Relaxed structures from a DFT study of an adlayer of atomic P on Mo/N-terminated β-Mo2N(001)

They can include metastable forms and reference structures, such as a clean host or a free molecule. Learned potentials proposed many of the starting structures, and made any amorphous part.

A slab (Mo72N36P23), relaxed in rev-vdW-DF2 with the first 72 atoms held:
131
Lattice="12.0037 0 0 -3.0009 9.0027 0 0 0 27.5" pbc="T T F"
Mo 1.511 1.5 6
Mo 7.512 1.5 6
Mo -1.49 4.501 6
Mo 4.511 4.501 6
Mo 1.51 7.502 6
Mo 7.512 7.502 6
N 0.01 0 6.094
N 6.012 0 6.094
N 3.011 3.001 6.094
N 9.013 3.001 6.094
N 0.01 6.002 6.094
N 6.012 6.002 6.094
Mo 4.511 1.5 6.189
Mo 10.513 1.5 6.189
Mo 1.511 4.501 6.189
Mo 7.512 4.501 6.189
Mo -1.49 7.502 6.189
Mo 4.511 7.502 6.189
Mo 3.011 0 7.997
Mo 9.013 0 7.997
Mo 0.01 3.001 7.997
Mo 6.012 3.001 7.997
Mo 3.011 6.002 7.997
Mo 9.013 6.002 7.997
N 1.511 1.5 8.091
N 7.512 1.5 8.091
N -1.49 4.501 8.091
N 4.511 4.501 8.091
N 1.51 7.502 8.091
N 7.512 7.502 8.091
Mo 0.01 0 8.185
Mo 6.012 0 8.185
Mo 3.011 3.001 8.185
Mo 9.013 3.001 8.185
Mo 0.01 6.002 8.185
Mo 6.012 6.002 8.185
Mo 4.511 1.5 9.993
Mo 10.513 1.5 9.993
Mo 1.511 4.501 9.993
Mo 7.512 4.501 9.993
Mo -1.49 7.502 9.993
Mo 4.511 7.502 9.993
N 3.011 0 10.088
N 9.013 0 10.088
N 0.01 3.001 10.088
N 6.012 3.001 10.088
N 3.011 6.002 10.088
N 9.013 6.002 10.088
Mo 1.511 1.5 10.182
Mo 7.512 1.5 10.182
Mo -1.49 4.501 10.182
Mo 4.511 4.501 10.182
Mo 1.51 7.502 10.182
Mo 7.512 7.502 10.182
Mo 0.01 0 11.99
Mo 6.012 0 11.99
Mo 3.011 3.001 11.99
Mo 9.013 3.001 11.99
Mo 0.01 6.002 11.99
Mo 6.012 6.002 11.99
N 4.511 1.5 12.084
N 10.513 1.5 12.084
N 1.511 4.501 12.084
N 7.512 4.501 12.084
N -1.49 7.502 12.084
N 4.511 7.502 12.084
Mo 3.011 0 12.178
Mo 9.013 0 12.178
Mo 0.01 3.001 12.178
Mo 6.012 3.001 12.178
Mo 3.011 6.002 12.178
Mo 9.013 6.002 12.178
Mo 7.52 1.493 14.027
N 6.009 5.974 14.009
Mo 7.502 7.482 13.991
N 0.019 0.005 14.054
N 5.996 0.016 14.06
N 3.005 2.98 14.081
N 9.014 2.994 14.055
Mo 4.483 4.53 14.092
N 0.03 5.984 14.079
Mo -1.442 7.524 14.138
Mo 4.424 1.428 14.177
Mo 1.516 1.498 14.195
Mo 10.506 1.488 14.195
Mo -1.472 4.441 14.169
Mo 1.518 4.479 14.203
Mo 7.598 4.563 14.183
Mo 1.529 7.53 14.172
Mo 4.447 7.502 14.165
Mo 9.171 6.079 15.985
N 7.552 7.492 15.999
Mo 0.099 0.027 16.098
Mo 8.944 0.014 16.103
N 7.476 1.528 16.059
N 4.444 4.446 16.133
Mo 0.015 6.035 16.139
Mo 2.991 5.961 16.146
Mo 5.881 6.101 16.084
Mo 2.942 2.933 16.239
Mo 9.143 3.083 16.195
Mo 2.979 8.925 16.201
Mo 0.013 8.978 16.203
Mo -0.026 3.003 16.252
Mo 5.953 2.932 16.683
N 1.522 1.356 16.91
N -1.429 4.651 16.909
N 1.444 7.513 16.859
P 7.586 4.687 17.064
P 10.488 1.366 17.328
P 1.471 4.538 17.434
P 4.455 7.463 17.519
P -1.48 7.524 17.611
P 4.377 1.347 17.733
P -1.56 5.303 18.553
P 6.485 5.782 18.555
P 1.414 7.333 18.64
P 1.56 1.229 18.66
P 3.249 6.053 18.743
P 5.766 8.84 18.695
P 8.954 3.309 18.765
P 5.749 0.089 18.909
P 6.964 2.319 18.918
P -0.029 2.746 18.874
P 7.626 7.614 18.926
P 3.148 2.71 18.993
P 5.41 3.851 19.034
P 0.586 4.74 19.534
P 10.202 1.718 19.703
P -1.471 8.236 19.802
P 8.65 7.83 20.796

A slab (Mo72N36P23), relaxed in rev-vdW-DF2 with the first 72 atoms held:
131
Lattice="12.0037 0 0 -3.0009 9.0027 0 0 0 27.5" pbc="T T F"
Mo 1.511 1.5 6
Mo 7.512 1.5 6
Mo -1.49 4.501 6
Mo 4.511 4.501 6
Mo 1.51 7.502 6
Mo 7.512 7.502 6
N 0.01 0 6.094
N 6.012 0 6.094
N 3.011 3.001 6.094
N 9.013 3.001 6.094
N 0.01 6.002 6.094
N 6.012 6.002 6.094
Mo 4.511 1.5 6.189
Mo 10.513 1.5 6.189
Mo 1.511 4.501 6.189
Mo 7.512 4.501 6.189
Mo -1.49 7.502 6.189
Mo 4.511 7.502 6.189
Mo 3.011 0 7.997
Mo 9.013 0 7.997
Mo 0.01 3.001 7.997
Mo 6.012 3.001 7.997
Mo 3.011 6.002 7.997
Mo 9.013 6.002 7.997
N 1.511 1.5 8.091
N 7.512 1.5 8.091
N -1.49 4.501 8.091
N 4.511 4.501 8.091
N 1.51 7.502 8.091
N 7.512 7.502 8.091
Mo 0.01 0 8.185
Mo 6.012 0 8.185
Mo 3.011 3.001 8.185
Mo 9.013 3.001 8.185
Mo 0.01 6.002 8.185
Mo 6.012 6.002 8.185
Mo 4.511 1.5 9.993
Mo 10.513 1.5 9.993
Mo 1.511 4.501 9.993
Mo 7.512 4.501 9.993
Mo -1.49 7.502 9.993
Mo 4.511 7.502 9.993
N 3.011 0 10.088
N 9.013 0 10.088
N 0.01 3.001 10.088
N 6.012 3.001 10.088
N 3.011 6.002 10.088
N 9.013 6.002 10.088
Mo 1.511 1.5 10.182
Mo 7.512 1.5 10.182
Mo -1.49 4.501 10.182
Mo 4.511 4.501 10.182
Mo 1.51 7.502 10.182
Mo 7.512 7.502 10.182
Mo 0.01 0 11.99
Mo 6.012 0 11.99
Mo 3.011 3.001 11.99
Mo 9.013 3.001 11.99
Mo 0.01 6.002 11.99
Mo 6.012 6.002 11.99
N 4.511 1.5 12.084
N 10.513 1.5 12.084
N 1.511 4.501 12.084
N 7.512 4.501 12.084
N -1.49 7.502 12.084
N 4.511 7.502 12.084
Mo 3.011 0 12.178
Mo 9.013 0 12.178
Mo 0.01 3.001 12.178
Mo 6.012 3.001 12.178
Mo 3.011 6.002 12.178
Mo 9.013 6.002 12.178
N 5.991 0.004 14.045
Mo 7.532 1.459 14.02
N 9.001 2.99 14.029
Mo 4.495 4.526 13.97
N 6.026 6.006 14.048
N 0.018 0.011 14.097
N 3.007 3.021 14.095
Mo 10.487 4.472 14.144
N -0.013 5.978 14.101
Mo -1.512 7.471 14.148
Mo 1.478 7.487 14.09
Mo 4.405 1.44 14.188
Mo 10.501 1.498 14.185
Mo 1.487 1.566 14.178
Mo 1.5 4.491 14.199
Mo 7.573 4.561 14.181
Mo 4.551 7.505 14.153
Mo 7.496 7.49 14.157
N 4.476 4.575 16.028
Mo 0.016 8.969 16.031
Mo 0.079 0.007 16.132
Mo 9.144 0 16.1
N 7.555 1.514 16.141
Mo 9.111 3.089 16.119
Mo 8.963 5.997 16.128
Mo 2.956 8.798 16.055
Mo 3 6.022 16.159
Mo 0.08 6.108 16.154
Mo 6.054 6.111 16.186
Mo 2.891 2.92 16.262
Mo 5.978 3.195 16.346
Mo 0.051 2.994 16.377
N -1.486 4.583 16.779
N 7.616 7.507 16.911
N 1.489 1.422 17.003
N 1.446 7.582 16.965
P 4.521 1.375 17.219
P 10.527 1.468 17.45
P 1.506 4.638 17.439
P -1.465 7.489 17.424
P 4.562 7.606 17.41
P 7.578 4.544 17.559
P 6.915 1.391 17.798
P 10.426 4.667 18.539
P 3.406 6.237 18.723
P 1.519 7.498 18.738
P 7.575 7.617 18.66
P 5.709 8.963 18.743
P 1.478 1.319 18.776
P 3.22 3.07 18.84
P 8.824 3.167 18.828
P 5.462 3.549 18.841
P 6.018 5.708 18.795
P 0.055 3.151 19.107
P 9.636 6.638 19.278
P 4.71 0.623 19.446
P 11.411 0.623 19.401
P 1.776 4.571 19.676
P -0.324 8.732 19.718

A slab (Mo72N36P23), relaxed in rev-vdW-DF2 with the first 72 atoms held:
131
Lattice="12.0037 0 0 -3.0009 9.0027 0 0 0 27.5" pbc="T T F"
Mo 1.511 1.5 6
Mo 7.512 1.5 6
Mo -1.49 4.501 6
Mo 4.511 4.501 6
Mo 1.51 7.502 6
Mo 7.512 7.502 6
N 0.01 0 6.094
N 6.012 0 6.094
N 3.011 3.001 6.094
N 9.013 3.001 6.094
N 0.01 6.002 6.094
N 6.012 6.002 6.094
Mo 4.511 1.5 6.189
Mo 10.513 1.5 6.189
Mo 1.511 4.501 6.189
Mo 7.512 4.501 6.189
Mo -1.49 7.502 6.189
Mo 4.511 7.502 6.189
Mo 3.011 0 7.997
Mo 9.013 0 7.997
Mo 0.01 3.001 7.997
Mo 6.012 3.001 7.997
Mo 3.011 6.002 7.997
Mo 9.013 6.002 7.997
N 1.511 1.5 8.091
N 7.512 1.5 8.091
N -1.49 4.501 8.091
N 4.511 4.501 8.091
N 1.51 7.502 8.091
N 7.512 7.502 8.091
Mo 0.01 0 8.185
Mo 6.012 0 8.185
Mo 3.011 3.001 8.185
Mo 9.013 3.001 8.185
Mo 0.01 6.002 8.185
Mo 6.012 6.002 8.185
Mo 4.511 1.5 9.993
Mo 10.513 1.5 9.993
Mo 1.511 4.501 9.993
Mo 7.512 4.501 9.993
Mo -1.49 7.502 9.993
Mo 4.511 7.502 9.993
N 3.011 0 10.088
N 9.013 0 10.088
N 0.01 3.001 10.088
N 6.012 3.001 10.088
N 3.011 6.002 10.088
N 9.013 6.002 10.088
Mo 1.511 1.5 10.182
Mo 7.512 1.5 10.182
Mo -1.49 4.501 10.182
Mo 4.511 4.501 10.182
Mo 1.51 7.502 10.182
Mo 7.512 7.502 10.182
Mo 0.01 0 11.99
Mo 6.012 0 11.99
Mo 3.011 3.001 11.99
Mo 9.013 3.001 11.99
Mo 0.01 6.002 11.99
Mo 6.012 6.002 11.99
N 4.511 1.5 12.084
N 10.513 1.5 12.084
N 1.511 4.501 12.084
N 7.512 4.501 12.084
N -1.49 7.502 12.084
N 4.511 7.502 12.084
Mo 3.011 0 12.178
Mo 9.013 0 12.178
Mo 0.01 3.001 12.178
Mo 6.012 3.001 12.178
Mo 3.011 6.002 12.178
Mo 9.013 6.002 12.178
N 5.99 0.004 14.045
Mo 7.532 1.459 14.018
N 8.999 2.99 14.03
Mo 4.495 4.527 13.973
N 6.026 6.006 14.048
N 0.017 0.012 14.097
N 3.007 3.021 14.094
Mo 10.486 4.472 14.144
N -0.014 5.978 14.1
Mo -1.512 7.472 14.147
Mo 1.478 7.488 14.09
Mo 4.404 1.439 14.188
Mo 10.5 1.498 14.186
Mo 1.487 1.566 14.177
Mo 1.499 4.492 14.199
Mo 7.573 4.563 14.181
Mo 4.55 7.504 14.153
Mo 7.495 7.491 14.158
N 4.476 4.577 16.029
Mo 0.015 8.971 16.031
Mo 0.079 0.009 16.13
Mo 9.141 -0.001 16.1
N 7.552 1.516 16.139
Mo 9.108 3.091 16.12
Mo 8.962 5.995 16.128
Mo 2.958 8.8 16.057
Mo 3 6.024 16.159
Mo 0.079 6.109 16.153
Mo 6.053 6.111 16.186
Mo 2.891 2.922 16.259
Mo 5.98 3.196 16.349
Mo 0.05 2.995 16.377
N -1.487 4.583 16.779
N 7.616 7.507 16.909
N 1.491 1.423 17.001
N 1.443 7.585 16.963
P 4.521 1.376 17.22
P 10.526 1.466 17.447
P 1.505 4.639 17.437
P -1.465 7.49 17.421
P 4.562 7.605 17.414
P 7.578 4.548 17.566
P 6.915 1.391 17.798
P 10.428 4.667 18.54
P 3.399 6.241 18.724
P 1.514 7.498 18.736
P 7.577 7.617 18.659
P 5.712 8.964 18.744
P 1.482 1.318 18.776
P 3.219 3.072 18.834
P 8.826 3.169 18.83
P 5.46 3.549 18.845
P 6.023 5.709 18.799
P 0.056 3.148 19.105
P 9.637 6.641 19.277
P 4.717 0.618 19.448
P 11.412 0.623 19.398
P 1.774 4.569 19.675
P -0.322 8.738 19.726

A slab (Mo72N36P23), relaxed in rev-vdW-DF2 with the first 72 atoms held:
131
Lattice="12.0037 0 0 -3.0009 9.0027 0 0 0 27.5" pbc="T T F"
Mo 1.511 1.5 6
Mo 7.512 1.5 6
Mo -1.49 4.501 6
Mo 4.511 4.501 6
Mo 1.51 7.502 6
Mo 7.512 7.502 6
N 0.01 0 6.094
N 6.012 0 6.094
N 3.011 3.001 6.094
N 9.013 3.001 6.094
N 0.01 6.002 6.094
N 6.012 6.002 6.094
Mo 4.511 1.5 6.189
Mo 10.513 1.5 6.189
Mo 1.511 4.501 6.189
Mo 7.512 4.501 6.189
Mo -1.49 7.502 6.189
Mo 4.511 7.502 6.189
Mo 3.011 0 7.997
Mo 9.013 0 7.997
Mo 0.01 3.001 7.997
Mo 6.012 3.001 7.997
Mo 3.011 6.002 7.997
Mo 9.013 6.002 7.997
N 1.511 1.5 8.091
N 7.512 1.5 8.091
N -1.49 4.501 8.091
N 4.511 4.501 8.091
N 1.51 7.502 8.091
N 7.512 7.502 8.091
Mo 0.01 0 8.185
Mo 6.012 0 8.185
Mo 3.011 3.001 8.185
Mo 9.013 3.001 8.185
Mo 0.01 6.002 8.185
Mo 6.012 6.002 8.185
Mo 4.511 1.5 9.993
Mo 10.513 1.5 9.993
Mo 1.511 4.501 9.993
Mo 7.512 4.501 9.993
Mo -1.49 7.502 9.993
Mo 4.511 7.502 9.993
N 3.011 0 10.088
N 9.013 0 10.088
N 0.01 3.001 10.088
N 6.012 3.001 10.088
N 3.011 6.002 10.088
N 9.013 6.002 10.088
Mo 1.511 1.5 10.182
Mo 7.512 1.5 10.182
Mo -1.49 4.501 10.182
Mo 4.511 4.501 10.182
Mo 1.51 7.502 10.182
Mo 7.512 7.502 10.182
Mo 0.01 0 11.99
Mo 6.012 0 11.99
Mo 3.011 3.001 11.99
Mo 9.013 3.001 11.99
Mo 0.01 6.002 11.99
Mo 6.012 6.002 11.99
N 4.511 1.5 12.084
N 10.513 1.5 12.084
N 1.511 4.501 12.084
N 7.512 4.501 12.084
N -1.49 7.502 12.084
N 4.511 7.502 12.084
Mo 3.011 0 12.178
Mo 9.013 0 12.178
Mo 0.01 3.001 12.178
Mo 6.012 3.001 12.178
Mo 3.011 6.002 12.178
Mo 9.013 6.002 12.178
Mo 4.482 4.532 13.892
N 3.02 3.027 14.043
N 6.023 6.014 14.031
N 0.031 0 14.089
Mo 7.51 1.488 14.069
N 9.008 2.977 14.096
Mo 10.461 4.493 14.14
N -0.005 5.989 14.08
Mo 1.482 7.518 14.115
Mo 7.53 7.508 14.118
N 2.995 8.993 14.124
Mo 10.476 1.445 14.187
Mo 1.558 1.514 14.152
Mo 4.528 1.488 14.212
Mo 1.48 4.499 14.191
Mo 7.507 4.501 14.163
Mo -1.497 7.465 14.16
Mo 4.566 7.555 14.151
N 4.441 4.633 15.925
Mo -0.007 3.018 16.14
Mo 0.006 5.945 16.11
Mo 6.148 6.167 16.053
Mo 6.089 8.888 16.064
N 7.631 1.341 16.191
N 1.429 1.42 16.184
Mo 2.915 2.896 16.166
Mo 9.099 3.172 16.182
Mo 5.888 3.309 16.188
Mo 2.914 5.899 16.224
Mo 9.031 6.018 16.173
Mo 2.994 8.558 16.201
Mo 8.958 8.909 16.173
Mo -0.069 8.858 16.322
P 4.628 1.398 16.934
N 7.552 7.482 16.946
N -1.486 4.555 16.958
N 1.399 7.37 17.118
P 10.488 1.516 17.346
P 1.457 4.431 17.414
P 7.506 4.702 17.458
P -1.552 7.362 17.513
P 4.643 7.307 17.607
P 7.097 1.899 17.734
P 5.103 3.861 18.522
P 5.773 0.46 18.631
P 2.592 0.747 18.638
P -0.188 2.595 18.716
P -1.427 4.454 18.733
P 7.45 7.417 18.722
P 3.733 5.737 18.847
P 5.755 8.821 18.803
P 1.579 7.142 18.878
P 8.637 2.772 18.997
P 3.07 2.856 18.968
P -2.907 8.926 19.146
P 0.7 5.13 19.37
P 7.055 4.346 19.616
P -1.643 7.194 19.756
P 0.222 8.371 20.205

A slab (Mo72N36P24), relaxed in rev-vdW-DF2 with the first 72 atoms held:
132
Lattice="12.0037 0 0 -3.0009 9.0027 0 0 0 27.5" pbc="T T F"
Mo 1.511 1.5 6
Mo 7.512 1.5 6
Mo -1.49 4.501 6
Mo 4.511 4.501 6
Mo 1.51 7.502 6
Mo 7.512 7.502 6
N 0.01 0 6.094
N 6.012 0 6.094
N 3.011 3.001 6.094
N 9.013 3.001 6.094
N 0.01 6.002 6.094
N 6.012 6.002 6.094
Mo 4.511 1.5 6.189
Mo 10.513 1.5 6.189
Mo 1.511 4.501 6.189
Mo 7.512 4.501 6.189
Mo -1.49 7.502 6.189
Mo 4.511 7.502 6.189
Mo 3.011 0 7.997
Mo 9.013 0 7.997
Mo 0.01 3.001 7.997
Mo 6.012 3.001 7.997
Mo 3.011 6.002 7.997
Mo 9.013 6.002 7.997
N 1.511 1.5 8.091
N 7.512 1.5 8.091
N -1.49 4.501 8.091
N 4.511 4.501 8.091
N 1.51 7.502 8.091
N 7.512 7.502 8.091
Mo 0.01 0 8.185
Mo 6.012 0 8.185
Mo 3.011 3.001 8.185
Mo 9.013 3.001 8.185
Mo 0.01 6.002 8.185
Mo 6.012 6.002 8.185
Mo 4.511 1.5 9.993
Mo 10.513 1.5 9.993
Mo 1.511 4.501 9.993
Mo 7.512 4.501 9.993
Mo -1.49 7.502 9.993
Mo 4.511 7.502 9.993
N 3.011 0 10.088
N 9.013 0 10.088
N 0.01 3.001 10.088
N 6.012 3.001 10.088
N 3.011 6.002 10.088
N 9.013 6.002 10.088
Mo 1.511 1.5 10.182
Mo 7.512 1.5 10.182
Mo -1.49 4.501 10.182
Mo 4.511 4.501 10.182
Mo 1.51 7.502 10.182
Mo 7.512 7.502 10.182
Mo 0.01 0 11.99
Mo 6.012 0 11.99
Mo 3.011 3.001 11.99
Mo 9.013 3.001 11.99
Mo 0.01 6.002 11.99
Mo 6.012 6.002 11.99
N 4.511 1.5 12.084
N 10.513 1.5 12.084
N 1.511 4.501 12.084
N 7.512 4.501 12.084
N -1.49 7.502 12.084
N 4.511 7.502 12.084
Mo 3.011 0 12.178
Mo 9.013 0 12.178
Mo 0.01 3.001 12.178
Mo 6.012 3.001 12.178
Mo 3.011 6.002 12.178
Mo 9.013 6.002 12.178
Mo 7.52 1.498 14.022
N 3.008 3.012 14.019
N 9.015 2.992 14.026
Mo 1.545 1.496 14.065
Mo 4.494 4.486 14.131
N -0.004 6.005 14.131
N 6.01 6.008 14.079
Mo 7.496 7.539 14.144
N -2.991 8.999 14.084
N 2.999 9 14.095
Mo 4.505 1.487 14.187
Mo 10.521 1.505 14.194
Mo 10.494 4.434 14.236
Mo 1.491 4.534 14.154
Mo 7.515 4.501 14.159
Mo -1.474 7.485 14.157
Mo 1.506 7.527 14.2
Mo 4.517 7.497 14.186
N 1.471 1.435 16.09
N 7.548 1.454 16.061
Mo 2.851 3.102 16.137
Mo 2.893 6.042 16.11
Mo 8.975 6.044 16.095
Mo 6.205 6.068 16.123
Mo 8.943 8.869 16.117
Mo 0.091 3.026 16.15
Mo 9.031 3.029 16.181
Mo 6.213 3.105 16.174
N 4.512 4.538 16.229
Mo 0.14 6.161 16.192
Mo 3.017 8.843 16.242
Mo 6.047 8.971 16.171
Mo -0.09 8.913 16.296
N -1.483 4.536 16.518
P 4.51 1.563 16.789
N 7.596 7.476 17.03
N 1.493 7.507 17.242
P 10.631 1.504 17.389
P 4.568 7.452 17.361
P 1.483 4.601 17.515
P -1.561 7.316 17.531
P 7.604 4.617 17.557
P 4.497 5.293 17.929
P -1.392 4.551 18.349
P 6.429 0.827 18.544
P 2.397 0.838 18.613
P -0.07 2.796 18.73
P 3.358 2.821 18.765
P 5.708 2.877 18.796
P 8.993 3.133 18.783
P 7.518 7.533 18.819
P 8.916 0.068 18.904
P 1.473 7.273 18.999
P 1.78 5.145 19.618
P 7.392 5.479 19.568
P 4.731 7.271 19.674
P -1.724 7.082 19.773
P 8.793 8.659 20.075
P -0.018 8.423 20.193
P 2.926 8.47 20.176

A slab (Mo72N36P24), relaxed in rev-vdW-DF2 with the first 72 atoms held:
132
Lattice="12.0037 0 0 -3.0009 9.0027 0 0 0 27.5" pbc="T T F"
Mo 1.511 1.5 6
Mo 7.512 1.5 6
Mo -1.49 4.501 6
Mo 4.511 4.501 6
Mo 1.51 7.502 6
Mo 7.512 7.502 6
N 0.01 0 6.094
N 6.012 0 6.094
N 3.011 3.001 6.094
N 9.013 3.001 6.094
N 0.01 6.002 6.094
N 6.012 6.002 6.094
Mo 4.511 1.5 6.189
Mo 10.513 1.5 6.189
Mo 1.511 4.501 6.189
Mo 7.512 4.501 6.189
Mo -1.49 7.502 6.189
Mo 4.511 7.502 6.189
Mo 3.011 0 7.997
Mo 9.013 0 7.997
Mo 0.01 3.001 7.997
Mo 6.012 3.001 7.997
Mo 3.011 6.002 7.997
Mo 9.013 6.002 7.997
N 1.511 1.5 8.091
N 7.512 1.5 8.091
N -1.49 4.501 8.091
N 4.511 4.501 8.091
N 1.51 7.502 8.091
N 7.512 7.502 8.091
Mo 0.01 0 8.185
Mo 6.012 0 8.185
Mo 3.011 3.001 8.185
Mo 9.013 3.001 8.185
Mo 0.01 6.002 8.185
Mo 6.012 6.002 8.185
Mo 4.511 1.5 9.993
Mo 10.513 1.5 9.993
Mo 1.511 4.501 9.993
Mo 7.512 4.501 9.993
Mo -1.49 7.502 9.993
Mo 4.511 7.502 9.993
N 3.011 0 10.088
N 9.013 0 10.088
N 0.01 3.001 10.088
N 6.012 3.001 10.088
N 3.011 6.002 10.088
N 9.013 6.002 10.088
Mo 1.511 1.5 10.182
Mo 7.512 1.5 10.182
Mo -1.49 4.501 10.182
Mo 4.511 4.501 10.182
Mo 1.51 7.502 10.182
Mo 7.512 7.502 10.182
Mo 0.01 0 11.99
Mo 6.012 0 11.99
Mo 3.011 3.001 11.99
Mo 9.013 3.001 11.99
Mo 0.01 6.002 11.99
Mo 6.012 6.002 11.99
N 4.511 1.5 12.084
N 10.513 1.5 12.084
N 1.511 4.501 12.084
N 7.512 4.501 12.084
N -1.49 7.502 12.084
N 4.511 7.502 12.084
Mo 3.011 0 12.178
Mo 9.013 0 12.178
Mo 0.01 3.001 12.178
Mo 6.012 3.001 12.178
Mo 3.011 6.002 12.178
Mo 9.013 6.002 12.178
Mo 4.505 4.505 14.021
N 0.001 0.005 14.088
N 5.992 0.006 14.11
Mo 1.539 1.479 14.117
Mo 7.439 1.513 14.106
Mo 10.48 1.472 14.146
N 3.002 3 14.102
N 8.988 2.985 14.06
Mo -1.47 4.523 14.09
Mo 7.495 4.485 14.141
N 0.005 6.005 14.074
N 6.009 6.005 14.071
Mo 1.494 7.519 14.085
Mo 7.492 7.509 14.058
Mo 4.474 1.489 14.21
Mo 1.525 4.508 14.204
Mo -1.505 7.496 14.168
Mo 4.478 7.476 14.187
Mo 9.176 5.818 15.898
N 4.577 4.52 16.048
Mo 8.972 0.081 16.103
Mo -0.055 2.988 16.066
Mo 8.977 3.041 16.085
Mo 6.244 6.203 16.103
N 1.491 7.555 16.1
Mo 8.942 8.984 16.131
Mo 2.738 2.924 16.226
Mo 6.138 3.138 16.214
Mo 3.133 5.946 16.234
Mo 0.026 6.01 16.223
Mo -0.199 8.955 16.261
Mo 3.223 8.968 16.257
P 4.513 1.501 16.834
N 7.555 1.601 17.045
N -1.48 4.465 16.973
N 7.325 7.813 17.046
N 1.271 1.5 17.084
P 10.467 1.526 17.289
P 1.353 4.43 17.416
P 7.65 4.698 17.408
P -1.785 7.351 17.393
P 4.692 7.463 17.432
P 5.513 3.306 18.676
P 10.434 4.37 18.707
P 8.085 1.561 18.75
P 3.321 3.105 18.778
P 3.403 5.368 18.756
P 0.436 6.741 18.776
P 7.557 7.731 18.781
P 2.556 8.804 18.783
P 0.336 8.947 18.772
P 0.99 1.478 18.886
P 10.881 0.908 19.38
P 0.498 3.619 19.447
P 8.342 3.772 19.362
P 5.42 7.575 19.538
P -1.589 6.448 19.573
P 6.207 1.597 19.945
P 5.264 5.34 19.948
P 2.225 6.702 20.06
